Relaxed structures: Cu11Sb3 with Ag on 4 of 22 Cu sites and Pb on 1 of 6 Sb sites

The cell and atoms relaxed within their starting symmetry. The learned potential PET-MAD chose the sites of any additives.

The crystal (Ag4Cu18PbSb5), relaxed in r2SCAN:
28
Lattice="6.4462 0.0853 -0.0365 0.7887 6.4282 -0.0285 1.7554 1.5917 10.3334" pbc="T T T"
Pb 1.569 4.048 0.136
Sb 4.067 1.002 0.153
Cu 5.905 5.374 1.771
Cu 3.424 5.931 1.793
Cu 2.287 2.01 1.946
Cu 6.316 2.844 1.944
Sb 7.698 6.942 3.023
Sb 4.128 3.72 3.077
Cu 4.287 0.996 3.183
Cu 1.483 4.209 3.175
Cu 2.344 2.124 4.45
Cu 6.27 2.777 4.541
Cu 5.948 5.362 4.457
Cu 3.422 5.973 4.467
Cu 1.681 4.405 5.645
Cu 4.428 1.121 5.713
Cu 7.751 6.998 5.727
Cu 4.171 3.758 5.754
Cu 3.394 5.905 6.949
Cu 6.047 2.604 7.009
Sb 2.281 2.189 7.05
Sb 5.999 5.275 7.142
Cu 1.82 4.468 8.283
Cu 4.188 3.727 8.409
Ag 7.927 7.173 8.696
Ag 5.063 7.464 8.696
Ag 2.379 2.636 10.301
Ag 6.475 5.351 10.27
